Relaxed structures: Pm-3m Ni3Si(100) on R-3c LaAlO3(01-12)

5 cells of Ni3Si(100) on 2 of LaAlO3(01-12), with [02-1] along [2-201]; the film is strained by −2.2% and −2.3% in the plane and +2.2% along its normal. The learned potential PET-MAD placed the film on the substrate, for up to three pairs of terminations. DFT then relaxed up to 6 Å on each side of the interface, with the rest of the substrate held and the rest of the film rigid, and the same atoms of each slab alone.

The interface (20 Al, 20 La, 60 Ni, 60 O and 20 Si atoms), relaxed in r2SCAN+rVV10:
180
Lattice="5.3394 5.3496 0 -5.3394 5.3496 0 0 0 48" pbc="T T F"
O -0.032 0.325 7.428
O -0.032 5.674 7.428
La -0.033 2.429 7.7
La -0.033 7.779 7.7
O -1.373 3.921 9.211
O 1.272 3.896 9.221
Al -0.04 5.266 9.221
O 1.272 9.245 9.221
O -1.373 9.271 9.211
Al -0.04 10.616 9.221
O -1.364 1.41 9.464
O 1.316 1.389 9.462
Al -2.706 2.71 9.545
Al 2.634 2.71 9.545
O 1.316 6.739 9.462
O -1.364 6.76 9.464
O -0.031 5.194 11.192
La -2.716 5.379 11.16
La 2.624 5.379 11.16
O -0.031 10.543 11.192
La -0.044 2.684 11.286
O -2.698 2.849 11.313
O 2.642 2.849 11.313
La -0.044 8.033 11.286
O 1.229 1.413 13.034
O -1.441 6.612 13.034
O 3.899 6.612 13.034
O 1.229 6.762 13.034
Al 2.639 2.675 13.14
Al -0.031 5.35 13.14
Al 5.309 5.35 13.14
Al 2.639 8.024 13.14
O -1.29 3.937 13.246
O -3.96 4.087 13.246
O 1.38 4.087 13.246
O -1.29 9.287 13.246
O -0.025 0.15 15.029
La -0.025 2.675 15.029
La -2.695 5.35 15.029
La 2.644 5.35 15.029
O -0.025 5.5 15.029
O -2.695 7.874 15.029
O 2.644 7.874 15.029
La -0.025 8.024 15.029
O 1.239 3.937 16.813
O -1.431 4.087 16.813
O 3.909 4.087 16.813
O 1.239 9.287 16.813
Al 2.649 2.675 16.919
Al -0.02 5.35 16.919
Al 5.319 5.35 16.919
Al 2.649 8.024 16.919
O -1.28 1.413 17.025
O -3.949 6.612 17.025
O 1.39 6.612 17.025
O -1.28 6.762 17.025
La -0.015 2.675 18.808
O -2.685 2.825 18.808
O 2.654 2.825 18.808
O -0.015 5.199 18.808
La -2.685 5.35 18.808
La 2.654 5.35 18.808
La -0.015 8.024 18.808
O -0.015 10.549 18.808
O 1.249 1.413 20.592
O -1.42 6.612 20.592
O 3.919 6.612 20.592
O 1.249 6.762 20.592
Al 2.659 2.68 20.674
Al -0.012 5.342 20.703
Al 5.329 5.345 20.703
Al 2.661 8.031 20.673
O -1.27 3.94 20.783
O -3.941 4.092 20.797
O 1.4 4.092 20.8
O -1.27 9.289 20.785
La 0 2.667 22.538
O -2.674 7.901 22.531
O 2.658 7.911 22.529
La 0 8.015 22.527
O -0.012 0.105 22.621
O -0.018 5.453 22.623
La -2.67 5.336 22.684
La 2.668 5.338 22.682
Al -2.675 8.003 24.316
Al 2.669 8.004 24.313
O 1.316 3.945 24.408
O -1.342 3.966 24.429
O -1.343 9.322 24.416
O 1.316 9.304 24.416
O -1.326 1.404 24.514
O 1.334 1.38 24.534
O -1.324 6.747 24.536
O 1.337 6.725 24.527
Al -0.012 0.023 24.56
Al -0.003 5.349 24.568
La 0 2.675 26.105
La 0.005 8.046 26.057
O 0.015 5.225 26.544
O 5.301 5.328 26.539
Ni 4.229 4.718 28.074
Ni -1.14 4.869 28.1
Ni -4.239 5.695 28.089
Ni 1.071 5.845 28.057
Ni -3.165 3.589 28.347
Ni 2.097 3.696 28.318
Ni 3.209 6.868 28.315
Ni -2.216 6.971 28.343
Ni -0.017 2.603 28.627
Ni -0.022 7.943 28.554
Ni -0.539 0.826 30.01
Si 1.638 2.053 30.05
Si -1.673 3.156 30.049
Ni 0.507 4.384 30.008
Ni -2.692 5.28 29.981
Si 2.654 5.28 29.971
Si -0.627 6.347 30.034
Ni 1.594 7.261 30.039
Ni -1.63 8.641 30.041
Si 0.585 9.556 30.024
Ni -0.018 2.604 31.696
Ni -3.232 3.654 31.768
Ni 2.096 3.68 31.787
Ni -1.105 4.742 31.794
Ni -4.272 5.813 31.794
Ni -2.146 6.902 31.772
Ni 3.207 6.878 31.787
Ni -0.018 7.953 31.76
Ni 4.255 4.742 31.851
Ni 1.048 5.814 31.852
Ni -0.552 0.999 33.558
Si 1.583 2.069 33.558
Si -1.62 3.138 33.558
Ni 0.515 4.208 33.558
Ni -2.688 5.278 33.558
Si 2.651 5.278 33.558
Si -0.552 6.348 33.558
Ni 1.583 7.418 33.558
Ni -1.62 8.488 33.558
Si 0.516 9.558 33.558
Ni -0.018 2.603 35.325
Ni -3.222 3.673 35.325
Ni 2.117 3.673 35.325
Ni -1.086 4.743 35.325
Ni 4.253 4.743 35.325
Ni -4.29 5.813 35.325
Ni 1.05 5.813 35.325
Ni -2.154 6.883 35.325
Ni 3.185 6.883 35.325
Ni -0.018 7.953 35.325
Ni -0.552 0.999 37.081
Si 1.586 2.07 37.072
Si -1.618 3.139 37.072
Ni 0.516 4.209 37.081
Ni -2.688 5.279 37.081
Si 2.654 5.279 37.072
Si -0.55 6.349 37.072
Ni 1.583 7.419 37.081
Ni -1.62 8.489 37.081
Si 0.518 9.559 37.072
Ni -0.018 2.604 38.846
Ni -3.222 3.674 38.846
Ni 2.118 3.674 38.847
Ni -1.086 4.744 38.847
Ni 4.253 4.744 38.846
Ni -4.29 5.814 38.847
Ni 1.05 5.814 38.846
Ni -2.154 6.884 38.846
Ni 3.186 6.884 38.847
Ni -0.018 7.954 38.847
Si 1.586 2.069 40.501
Si -1.618 3.139 40.501
Si 2.653 5.279 40.501
Si -0.55 6.349 40.501
Si 0.518 9.559 40.501
Ni -0.551 0.999 40.642
Ni 0.517 4.209 40.642
Ni -2.687 5.279 40.642
Ni 1.584 7.419 40.642
Ni -1.619 8.489 40.642

The strained slab of Pm-3m Ni3Si(100) alone (60 Ni and 20 Si atoms), relaxed in r2SCAN+rVV10:
80
Lattice="5.3394 5.3496 0 -5.3394 5.3496 0 0 0 25.6" pbc="T T F"
Ni -0.017 2.591 6.63
Ni -3.221 3.661 6.63
Ni 2.119 3.661 6.628
Ni -1.085 4.731 6.628
Ni 4.255 4.731 6.63
Ni -4.289 5.801 6.628
Ni 1.051 5.801 6.63
Ni -2.153 6.871 6.63
Ni 3.187 6.871 6.628
Ni -0.017 7.941 6.628
Ni -0.551 0.986 8.336
Si 1.585 2.056 8.298
Si -1.618 3.126 8.298
Ni 0.517 4.196 8.336
Ni -2.687 5.266 8.336
Si 2.653 5.266 8.298
Si -0.551 6.336 8.298
Ni 1.585 7.405 8.336
Ni -1.619 8.475 8.336
Si 0.517 9.545 8.298
Ni -0.017 2.591 10.089
Ni -3.221 3.66 10.089
Ni 2.119 3.66 10.088
Ni -1.085 4.73 10.088
Ni 4.255 4.73 10.089
Ni -4.289 5.8 10.088
Ni 1.051 5.8 10.089
Ni -2.153 6.87 10.089
Ni 3.187 6.87 10.088
Ni -0.017 7.94 10.088
Ni -0.551 0.985 11.854
Si 1.585 2.055 11.854
Si -1.618 3.125 11.854
Ni 0.517 4.195 11.854
Ni -2.686 5.265 11.854
Si 2.653 5.265 11.854
Si -0.551 6.335 11.854
Ni 1.585 7.405 11.854
Ni -1.618 8.475 11.854
Si 0.517 9.545 11.854
Ni -0.017 2.59 13.62
Ni -3.22 3.66 13.62
Ni 2.119 3.66 13.62
Ni -1.085 4.73 13.62
Ni 4.255 4.73 13.62
Ni -4.288 5.8 13.62
Ni 1.051 5.8 13.62
Ni -2.152 6.87 13.62
Ni 3.187 6.87 13.62
Ni -0.017 7.94 13.62
Ni -0.55 0.986 15.377
Si 1.588 2.056 15.368
Si -1.616 3.126 15.368
Ni 0.517 4.196 15.377
Ni -2.686 5.266 15.377
Si 2.656 5.266 15.368
Si -0.548 6.336 15.368
Ni 1.585 7.406 15.377
Ni -1.618 8.476 15.377
Si 0.52 9.546 15.368
Ni -0.016 2.591 17.142
Ni -3.22 3.661 17.142
Ni 2.119 3.661 17.143
Ni -1.084 4.731 17.143
Ni 4.255 4.731 17.142
Ni -4.288 5.801 17.143
Ni 1.051 5.801 17.142
Ni -2.152 6.871 17.142
Ni 3.187 6.871 17.143
Ni -0.016 7.941 17.143
Si 1.587 2.056 18.797
Si -1.616 3.126 18.797
Si 2.655 5.266 18.797
Si -0.548 6.336 18.797
Si 0.52 9.546 18.797
Ni -0.549 0.986 18.938
Ni 0.518 4.196 18.938
Ni -2.685 5.266 18.938
Ni 1.586 7.406 18.938
Ni -1.617 8.476 18.938

The interface (20 Al, 20 La, 60 Ni, 60 O and 20 Si atoms), relaxed in r2SCAN+rVV10:
180
Lattice="5.3394 5.3496 0 -5.3394 5.3496 0 0 0 48" pbc="T T F"
O -0.032 0.325 7.194
O -0.032 5.674 7.194
La -0.033 2.429 7.467
La -0.033 7.779 7.467
O -1.373 3.921 8.977
O 1.272 3.896 8.987
Al -0.04 5.266 8.987
O 1.272 9.245 8.987
O -1.373 9.271 8.977
Al -0.04 10.616 8.987
O -1.364 1.41 9.23
O 1.316 1.389 9.228
O 1.316 6.739 9.228
O -1.364 6.76 9.23
Al -2.706 2.71 9.311
Al 2.634 2.71 9.311
La -2.716 5.379 10.927
La 2.624 5.379 10.927
O -0.031 5.194 10.958
O -0.031 10.543 10.958
La -0.044 2.684 11.052
O -2.698 2.849 11.08
O 2.642 2.849 11.08
La -0.044 8.033 11.052
O 1.229 1.413 12.8
O -1.441 6.612 12.8
O 3.899 6.612 12.8
O 1.229 6.762 12.8
Al 2.639 2.675 12.906
Al -0.031 5.35 12.906
Al 5.309 5.35 12.906
Al 2.639 8.024 12.906
O -1.29 3.937 13.012
O -3.96 4.087 13.012
O 1.38 4.087 13.012
O -1.29 9.287 13.012
O -0.025 0.15 14.796
La -0.025 2.675 14.796
La -2.695 5.35 14.796
La 2.644 5.35 14.796
O -0.025 5.5 14.796
O -2.695 7.874 14.796
O 2.644 7.874 14.796
La -0.025 8.024 14.796
O 1.239 3.937 16.579
O -1.431 4.087 16.579
O 3.909 4.087 16.579
O 1.239 9.287 16.579
Al 2.649 2.675 16.685
Al -0.02 5.35 16.685
Al 5.319 5.35 16.685
Al 2.649 8.024 16.685
O -1.28 1.413 16.791
O -3.949 6.612 16.791
O 1.39 6.612 16.791
O -1.28 6.762 16.791
La -0.015 2.675 18.575
O -2.685 2.825 18.575
O 2.654 2.825 18.575
O -0.015 5.199 18.575
La -2.685 5.35 18.575
La 2.654 5.35 18.575
La -0.015 8.024 18.575
O -0.015 10.549 18.575
O 1.249 1.413 20.358
Al 2.659 2.679 20.441
O -1.42 6.612 20.358
O 3.919 6.612 20.358
O 1.249 6.762 20.358
Al 2.659 8.029 20.44
Al -0.011 5.348 20.472
Al 5.328 5.349 20.471
O -1.272 3.944 20.56
O -3.942 4.096 20.576
O 1.4 4.095 20.576
O -1.271 9.294 20.564
La 0.001 2.671 22.314
O -2.682 7.89 22.297
O 2.661 7.891 22.29
La -0.002 8.024 22.312
O -0.014 0.123 22.405
La -2.669 5.342 22.448
O -0.016 5.475 22.395
La 2.667 5.337 22.45
Al -2.679 8.01 24.078
Al 2.666 8.011 24.064
O -1.352 3.977 24.165
O 1.319 3.962 24.161
O -1.343 9.306 24.195
O 1.315 9.29 24.192
Al -0.008 0.027 24.335
O -1.322 1.438 24.341
Al -0.006 5.369 24.337
O 1.338 6.746 24.31
O -1.328 6.764 24.31
O 1.322 1.42 24.351
La -0.024 2.82 25.902
La 0.009 7.947 25.889
O -0.014 5.242 26.215
O -0.014 10.563 26.188
Si -0.043 10.654 27.832
Ni 0.011 5.331 28.171
Ni -1.04 1.978 28.599
Ni 3.28 4.221 28.581
Ni -3.347 6.34 28.581
Ni 0.99 8.604 28.61
Si -2.194 4.188 28.711
Si 2.146 6.388 28.709
Si 1.097 3.139 28.82
Si -1.147 7.434 28.801
Ni -0.567 3.702 30.31
Ni 1.569 4.767 30.323
Ni -1.62 5.809 30.31
Ni 0.514 6.877 30.315
Ni 0.498 1.533 30.431
Ni -3.769 4.768 30.409
Ni 3.715 5.808 30.403
Ni -2.694 7.959 30.42
Ni 2.645 7.962 30.374
Ni -0.553 9.046 30.423
Ni -1.104 2.098 32.139
Ni 3.153 4.22 32.15
Ni -0.031 5.287 32.119
Ni 1.048 8.477 32.138
Si 1.024 3.15 32.169
Si -2.166 4.225 32.163
Ni -3.205 6.355 32.151
Si 2.11 6.35 32.164
Si -1.077 7.427 32.168
Si -0.028 10.637 32.177
Ni 0.506 1.543 33.916
Ni -0.562 3.683 33.916
Ni -3.765 4.753 33.916
Ni 1.574 4.753 33.916
Ni -1.63 5.823 33.916
Ni 3.71 5.823 33.916
Ni 0.506 6.893 33.916
Ni -2.697 7.963 33.916
Ni 2.642 7.963 33.916
Ni -0.562 9.032 33.916
Ni -1.096 2.078 35.682
Si 1.04 3.148 35.682
Si -2.164 4.218 35.682
Ni 3.176 4.218 35.682
Ni -0.028 5.288 35.682
Ni -3.232 6.358 35.682
Si 2.108 6.358 35.682
Si -1.096 7.428 35.682
Ni 1.04 8.498 35.682
Si -0.028 10.637 35.682
Ni 0.505 1.544 37.434
Ni -0.563 3.684 37.434
Ni -3.767 4.754 37.434
Ni 1.573 4.753 37.434
Ni -1.631 5.823 37.434
Ni 3.709 5.824 37.434
Ni 0.505 6.893 37.434
Ni -2.699 7.963 37.434
Ni 2.641 7.963 37.434
Ni -0.563 9.033 37.434
Ni -1.097 2.079 39.182
Si 1.041 3.15 39.22
Si -2.163 4.22 39.22
Ni 3.174 4.219 39.182
Ni -0.03 5.289 39.182
Ni -3.233 6.359 39.182
Si 2.108 6.36 39.22
Si -1.095 7.43 39.22
Ni 1.038 8.499 39.182
Si -0.027 10.64 39.22
Ni 0.503 1.545 40.874
Ni -0.563 3.685 40.873
Ni -3.767 4.755 40.873
Ni 1.571 4.755 40.874
Ni -1.632 5.825 40.874
Ni 3.708 5.825 40.873
Ni 0.505 6.895 40.873
Ni -2.699 7.965 40.873
Ni 2.639 7.965 40.874
Ni -0.564 9.035 40.874

The strained slab of Pm-3m Ni3Si(100) alone (60 Ni and 20 Si atoms), relaxed in r2SCAN+rVV10:
80
Lattice="5.3394 5.3496 0 -5.3394 5.3496 0 0 0 25.6" pbc="T T F"
Ni -1.106 2.092 6.604
Ni 3.165 4.232 6.604
Ni -0.038 5.302 6.604
Ni -3.242 6.372 6.604
Ni 1.029 8.511 6.604
Si 1.03 3.162 6.796
Si -2.174 4.232 6.796
Si 2.097 6.372 6.796
Si -1.106 7.442 6.796
Si -0.038 10.651 6.796
Ni 0.496 1.557 8.43
Ni -0.572 3.697 8.431
Ni -3.776 4.767 8.431
Ni 1.563 4.767 8.43
Ni -1.64 5.837 8.43
Ni 3.699 5.837 8.431
Ni 0.496 6.907 8.431
Ni -2.708 7.976 8.431
Ni 2.631 7.976 8.43
Ni -0.572 9.046 8.43
Ni -1.106 2.092 10.195
Ni 3.165 4.232 10.195
Ni -0.038 5.302 10.195
Ni -3.242 6.372 10.195
Ni 1.029 8.511 10.195
Si 1.03 3.162 10.251
Si -2.174 4.232 10.251
Si 2.097 6.372 10.251
Si -1.106 7.442 10.251
Si -0.038 10.651 10.251
Ni 0.496 1.557 11.98
Ni -0.572 3.697 11.98
Ni -3.776 4.767 11.98
Ni 1.563 4.767 11.98
Ni -1.64 5.837 11.98
Ni 3.699 5.837 11.98
Ni 0.495 6.906 11.98
Ni -2.708 7.976 11.98
Ni 2.631 7.976 11.98
Ni -0.572 9.046 11.98
Ni -1.106 2.092 13.747
Si 1.029 3.162 13.747
Si -2.174 4.232 13.747
Ni 3.165 4.232 13.747
Ni -0.038 5.302 13.747
Ni -3.242 6.371 13.747
Si 2.097 6.372 13.747
Si -1.106 7.441 13.747
Ni 1.029 8.511 13.747
Si -0.038 10.651 13.747
Ni 0.494 1.557 15.499
Ni -0.574 3.697 15.499
Ni -3.777 4.767 15.499
Ni 1.562 4.767 15.499
Ni -1.642 5.837 15.499
Ni 3.698 5.837 15.499
Ni 0.494 6.907 15.499
Ni -2.709 7.977 15.499
Ni 2.63 7.977 15.499
Ni -0.574 9.047 15.499
Ni -1.108 2.093 17.247
Ni 3.164 4.233 17.247
Ni -0.04 5.303 17.247
Ni -3.244 6.373 17.247
Ni 1.028 8.513 17.247
Si 1.03 3.164 17.285
Si -2.174 4.234 17.285
Si 2.098 6.374 17.285
Si -1.106 7.444 17.285
Si -0.038 10.653 17.285
Ni 0.493 1.559 18.939
Ni -0.574 3.699 18.938
Ni -3.777 4.769 18.938
Ni 1.561 4.769 18.939
Ni -1.643 5.839 18.939
Ni 3.698 5.839 18.938
Ni 0.494 6.909 18.938
Ni -2.71 7.979 18.938
Ni 2.628 7.978 18.939
Ni -0.575 9.048 18.939
